Relaxed surfaces of Fe3Co4Ga (P4/mmm)

Miller indices refer to the conventional cell with roughly a = 4.0 Å, c = 5.7 Å. A slab's termination, or an adsorbate's site, needn't be the most stable one. Unless it was free, the lattice is the bulk crystal's, which may come from another functional.

A (100) slab (12 Co, 9 Fe and 3 Ga atoms, net moment 43.4 μB), relaxed in RPBE with the first 12 atoms held:
24
Lattice="4.0772 0 0 0 5.7763 0 0 0 24.3329" pbc="T T F"
Fe 0 0 5.79
Fe 0 2.888 5.845
Co 2.039 1.407 5.897
Co 2.039 4.369 5.897
Fe 2.039 0 7.838
Co 0 1.401 7.854
Ga 2.039 2.888 7.885
Co 0 4.375 7.854
Fe 0 0 9.897
Co 2.039 1.408 9.897
Fe 0 2.888 9.897
Co 2.039 4.368 9.897
Fe 2.039 0 11.942
Co 0 1.403 11.916
Ga 2.039 2.888 11.934
Co 0 4.373 11.916
Fe 0 0 13.983
Co 2.039 1.412 13.977
Fe 0 2.888 13.954
Co 2.039 4.364 13.977
Co 0 1.44 15.876
Co 0 4.336 15.876
Fe 2.039 0 15.971
Ga 2.039 2.888 16.183

A (100) slab with H2O added as an adsorbate (24 Co, 18 Fe, 6 Ga, 2 H and 1 O atoms, net moment 86.4 μB), relaxed in RPBE with the first 24 atoms held:
51
Lattice="4.0772 5.7763 0 -4.0772 5.7763 0 0 0 24.3329" pbc="T T F"
Ga -2.039 2.888 5.645
Ga 2.039 2.888 5.645
Co 0 1.439 5.947
Co 0 4.337 5.947
Fe -2.039 5.776 5.859
Fe 2.039 5.776 5.859
Co 0 7.216 5.947
Co 0 10.113 5.947
Fe 0 0 7.842
Fe 0 5.776 7.842
Fe 0 2.888 7.868
Co -2.039 4.365 7.852
Co 2.039 4.365 7.852
Co -2.039 7.188 7.852
Co 2.039 7.188 7.852
Fe 0 8.664 7.868
Co 0 1.408 9.897
Ga -2.039 2.888 9.897
Ga 2.039 2.888 9.897
Co 0 4.368 9.897
Fe -2.039 5.776 9.897
Fe 2.039 5.776 9.897
Co 0 7.184 9.897
Co 0 10.145 9.897
Fe 0 0.007 11.938
Fe 0 2.888 11.938
Co -2.04 4.37 11.919
Co 2.039 4.371 11.92
Fe 0 5.769 11.938
Co -2.038 7.181 11.92
Co 2.037 7.182 11.919
Fe 0 8.665 11.925
Ga -2.031 2.888 13.94
Ga 2.031 2.888 13.936
Co -0.002 1.413 13.987
Co -0.002 4.363 13.987
Fe -2.039 5.774 13.977
Fe 2.038 5.778 13.978
Co 0.001 7.182 13.956
Co 0.001 10.148 13.956
Co -2.048 4.38 15.916
Co 2.046 4.386 15.906
Co -2.031 7.167 15.905
Co 2.029 7.172 15.917
Fe -0.001 5.791 16.012
Fe -0.007 8.664 15.966
Fe 0 11.539 16.014
Fe 0 2.888 16.131
O 0.182 2.892 18.419
H 0.795 2.142 18.55
H 0.737 3.685 18.552

A (100) slab with H2O added as an adsorbate (24 Co, 18 Fe, 6 Ga, 2 H and 1 O atoms, net moment 86.5 μB), relaxed in RPBE with the first 24 atoms held:
51
Lattice="4.0772 5.7763 0 -4.0772 5.7763 0 0 0 24.3329" pbc="T T F"
Fe 0 0 5.79
Fe 0 2.888 5.845
Fe 0 5.776 5.79
Fe 0 8.664 5.845
Co -2.039 4.369 5.897
Co 2.039 4.369 5.897
Co -2.039 7.183 5.897
Co 2.039 7.183 5.897
Fe -2.039 5.776 7.838
Fe 2.039 5.776 7.838
Co 0 1.401 7.854
Ga -2.039 2.888 7.885
Ga 2.039 2.888 7.885
Co 0 4.375 7.854
Co 0 7.178 7.854
Co 0 10.151 7.854
Fe 0 0 9.897
Fe 0 2.888 9.897
Co -2.039 4.368 9.897
Co 2.039 4.368 9.897
Fe 0 5.776 9.897
Co -2.039 7.184 9.897
Co 2.039 7.184 9.897
Fe 0 8.664 9.897
Co -0.002 1.402 11.912
Ga -2.039 2.895 11.939
Co 0 4.373 11.913
Fe -2.039 5.777 11.947
Fe 2.038 5.776 11.938
Co 0 7.179 11.912
Ga -2.039 8.657 11.939
Co -0.002 10.15 11.912
Fe -0.002 2.886 13.944
Fe -0.001 8.665 13.943
Co -2.04 4.377 13.99
Co 2.037 4.368 13.966
Fe -4.072 5.776 13.984
Fe -0.008 5.776 13.981
Co -2.04 7.177 13.991
Co 2.038 7.183 13.966
Co -0.005 1.448 15.865
Co 0.005 4.328 15.86
Co 0.002 7.224 15.859
Co -0.004 10.103 15.862
Fe 2.034 5.773 15.96
Fe -2.041 5.78 16.069
Ga 2.039 2.903 16.166
Ga 2.036 8.648 16.153
H -0.935 5.708 18.534
O -1.908 5.759 18.463
H -2.212 4.859 18.681

A (100) slab with H2O added as an adsorbate (24 Co, 18 Fe, 6 Ga, 2 H and 1 O atoms, net moment 86.7 μB), relaxed in RPBE with the first 24 atoms held:
51
Lattice="4.0772 5.7763 0 -4.0772 5.7763 0 0 0 24.3329" pbc="T T F"
Fe 0 0 5.79
Fe 0 2.888 5.845
Fe 0 5.776 5.79
Fe 0 8.664 5.845
Co -2.039 4.369 5.897
Co 2.039 4.369 5.897
Co -2.039 7.183 5.897
Co 2.039 7.183 5.897
Fe -2.039 5.776 7.838
Fe 2.039 5.776 7.838
Co 0 1.401 7.854
Ga -2.039 2.888 7.885
Ga 2.039 2.888 7.885
Co 0 4.375 7.854
Co 0 7.178 7.854
Co 0 10.151 7.854
Fe 0 0 9.897
Fe 0 2.888 9.897
Co -2.039 4.368 9.897
Co 2.039 4.368 9.897
Fe 0 5.776 9.897
Co -2.039 7.184 9.897
Co 2.039 7.184 9.897
Fe 0 8.664 9.897
Co 0 1.404 11.92
Ga -2.037 2.886 11.932
Ga 2.038 2.888 11.932
Co 0 4.369 11.92
Fe -2.039 5.777 11.938
Fe 2.04 5.778 11.939
Co 0 7.179 11.914
Co 0 10.153 11.917
Fe 0 8.66 13.943
Fe 0 0.005 13.99
Fe 0 2.876 13.978
Co -2.037 4.365 13.965
Co 2.038 4.367 13.967
Fe 0.001 5.776 13.975
Co -2.047 7.19 13.976
Co 2.047 7.19 13.98
Co -0.001 4.349 15.879
Co 0.001 7.213 15.868
Co 0.003 10.103 15.859
Co -0.001 1.427 15.953
Fe -2.03 5.761 15.951
Fe 2.03 5.762 15.96
Ga -2.048 2.905 16.168
Ga 2.05 2.904 16.154
H -3.91 5.973 18.523
O -0.05 1.147 18.567
H 0.79 1.57 18.819

A (100) slab with NH3 added as an adsorbate (24 Co, 18 Fe, 6 Ga, 3 H and 1 N atoms, net moment 86.2 μB), relaxed in RPBE with the first 24 atoms held:
52
Lattice="4.0772 5.7763 0 -4.0772 5.7763 0 0 0 24.3329" pbc="T T F"
Ga -2.039 2.888 5.645
Ga 2.039 2.888 5.645
Co 0 1.439 5.947
Co 0 4.337 5.947
Fe -2.039 5.776 5.859
Fe 2.039 5.776 5.859
Co 0 7.216 5.947
Co 0 10.113 5.947
Fe 0 0 7.842
Fe 0 5.776 7.842
Fe 0 2.888 7.868
Co -2.039 4.365 7.852
Co 2.039 4.365 7.852
Co -2.039 7.188 7.852
Co 2.039 7.188 7.852
Fe 0 8.664 7.868
Co 0 1.408 9.897
Ga -2.039 2.888 9.897
Ga 2.039 2.888 9.897
Co 0 4.368 9.897
Fe -2.039 5.776 9.897
Fe 2.039 5.776 9.897
Co 0 7.184 9.897
Co 0 10.145 9.897
Fe 0 0.009 11.938
Fe 0 2.888 11.938
Co -2.04 4.37 11.919
Co 2.04 4.371 11.919
Fe 0 5.768 11.938
Co -2.037 7.182 11.919
Co 2.037 7.182 11.919
Fe 0 8.664 11.925
Ga -2.027 2.888 13.941
Ga 2.027 2.888 13.94
Co 0 1.414 13.984
Co 0 4.362 13.984
Fe -2.038 5.776 13.976
Fe 2.039 5.777 13.976
Co 0 7.183 13.953
Co 0 10.146 13.953
Co -2.049 4.386 15.912
Co 2.048 4.386 15.911
Co -2.03 7.167 15.911
Co 2.029 7.166 15.912
Fe 0 5.791 16.006
Fe 0.001 8.664 15.962
Fe 0 11.538 16.006
Fe 0 2.888 16.165
N -0.003 2.888 18.339
H 0.469 2.059 18.706
H -0.968 2.888 18.678
H 0.469 3.718 18.706

A (100) slab with NH3 added as an adsorbate (24 Co, 18 Fe, 6 Ga, 3 H and 1 N atoms, net moment 86.6 μB), relaxed in RPBE with the first 24 atoms held:
52
Lattice="4.0772 5.7763 0 -4.0772 5.7763 0 0 0 24.3329" pbc="T T F"
Ga -2.039 2.888 5.645
Ga 2.039 2.888 5.645
Co 0 1.439 5.947
Co 0 4.337 5.947
Fe -2.039 5.776 5.859
Fe 2.039 5.776 5.859
Co 0 7.216 5.947
Co 0 10.113 5.947
Fe 0 0 7.842
Fe 0 5.776 7.842
Fe 0 2.888 7.868
Co -2.039 4.365 7.852
Co 2.039 4.365 7.852
Co -2.039 7.188 7.852
Co 2.039 7.188 7.852
Fe 0 8.664 7.868
Co 0 1.408 9.897
Ga -2.039 2.888 9.897
Ga 2.039 2.888 9.897
Co 0 4.368 9.897
Fe -2.039 5.776 9.897
Fe 2.039 5.776 9.897
Co 0 7.184 9.897
Co 0 10.145 9.897
Fe 0 0.001 11.927
Fe 0.002 2.888 11.927
Co -2.038 4.379 11.93
Co 2.039 4.362 11.931
Fe 0 5.777 11.927
Co -2.039 7.184 11.928
Co 2.039 7.18 11.921
Fe -0.002 8.665 11.926
Ga 2.039 8.661 13.925
Co 0.007 1.399 13.974
Co 0.005 4.375 13.961
Fe -2.038 5.788 14.007
Fe 2.039 5.781 13.976
Co -0.007 7.176 13.973
Ga -2.039 8.635 13.978
Co -0.005 10.151 13.962
Fe -0.018 2.911 15.949
Co -2.036 4.34 15.911
Co 2.04 4.393 15.924
Co 2.043 7.187 15.929
Fe 0.021 8.685 15.949
Fe 0.008 5.758 16.006
Fe -0.007 11.53 16.006
Co -2.039 7.222 16.095
N -2.069 7.244 18.238
H 1.051 1.527 18.593
H -1.641 6.403 18.631
H -1.558 8.06 18.584

A (100) slab with NH3 added as an adsorbate (24 Co, 18 Fe, 6 Ga, 3 H and 1 N atoms, net moment 86.3 μB), relaxed in RPBE with the first 24 atoms held:
52
Lattice="4.0772 5.7763 0 -4.0772 5.7763 0 0 0 24.3329" pbc="T T F"
Fe 0 0 5.79
Fe 0 2.888 5.845
Fe 0 5.776 5.79
Fe 0 8.664 5.845
Co -2.039 4.369 5.897
Co 2.039 4.369 5.897
Co -2.039 7.183 5.897
Co 2.039 7.183 5.897
Fe -2.039 5.776 7.838
Fe 2.039 5.776 7.838
Co 0 1.401 7.854
Ga -2.039 2.888 7.885
Ga 2.039 2.888 7.885
Co 0 4.375 7.854
Co 0 7.178 7.854
Co 0 10.151 7.854
Fe 0 0 9.897
Fe 0 2.888 9.897
Co -2.039 4.368 9.897
Co 2.039 4.368 9.897
Fe 0 5.776 9.897
Co -2.039 7.184 9.897
Co 2.039 7.184 9.897
Fe 0 8.664 9.897
Co -0.001 1.403 11.912
Ga -2.038 2.897 11.941
Co 0.001 4.374 11.912
Fe -2.039 5.776 11.949
Fe 2.039 5.776 11.937
Co 0.001 7.179 11.912
Ga -2.038 8.655 11.941
Co -0.001 10.15 11.912
Fe 0 2.888 13.944
Fe 0 8.665 13.944
Co -2.038 4.38 13.995
Co 2.038 4.371 13.963
Fe -4.067 5.776 13.984
Fe -0.01 5.776 13.983
Co -2.038 7.173 13.995
Co 2.038 7.182 13.963
Co -0.004 1.45 15.861
Co 0.003 4.327 15.86
Co 0.003 7.225 15.859
Co -0.004 10.103 15.861
Fe 2.039 5.776 15.954
Ga 2.038 2.91 16.146
Fe -2.039 5.776 16.116
Ga 2.038 8.643 16.145
N -2.042 5.777 18.338
H -1.58 4.943 18.708
H -3.005 5.789 18.683
H -1.56 6.599 18.706

A (100) slab (24 Co, 18 Fe and 6 Ga atoms, net moment 86.6 μB), relaxed in RPBE with the first 24 atoms held:
48
Lattice="4.0772 5.7763 0 -4.0772 5.7763 0 0 0 24.3329" pbc="T T F"
Ga -2.039 2.888 5.645
Ga 2.039 2.888 5.645
Co 0 1.439 5.947
Co 0 4.337 5.947
Fe -2.039 5.776 5.859
Fe 2.039 5.776 5.859
Co 0 7.216 5.947
Co 0 10.113 5.947
Fe 0 0 7.842
Fe 0 5.776 7.842
Fe 0 2.888 7.868
Co -2.039 4.365 7.852
Co 2.039 4.365 7.852
Co -2.039 7.188 7.852
Co 2.039 7.188 7.852
Fe 0 8.664 7.868
Co 0 1.408 9.897
Ga -2.039 2.888 9.897
Ga 2.039 2.888 9.897
Co 0 4.368 9.897
Fe -2.039 5.776 9.897
Fe 2.039 5.776 9.897
Co 0 7.184 9.897
Co 0 10.145 9.897
Fe 0 0 11.933
Fe 0 2.888 11.931
Co -2.039 4.372 11.922
Co 2.039 4.372 11.922
Fe 0 5.776 11.933
Co -2.038 7.181 11.922
Co 2.039 7.181 11.922
Fe 0 8.664 11.93
Ga -2.038 2.888 13.936
Ga 2.038 2.888 13.936
Co 0 1.403 13.975
Co 0 4.373 13.975
Fe -2.039 5.776 13.988
Fe 2.039 5.776 13.988
Co 0 7.179 13.974
Co 0 10.15 13.974
Co -2.039 4.367 15.927
Co 2.038 4.367 15.927
Co -2.039 7.186 15.927
Co 2.038 7.185 15.927
Fe 0 0 16.037
Fe 0 2.888 15.988
Fe 0 5.776 16.037
Fe 0 8.664 15.985
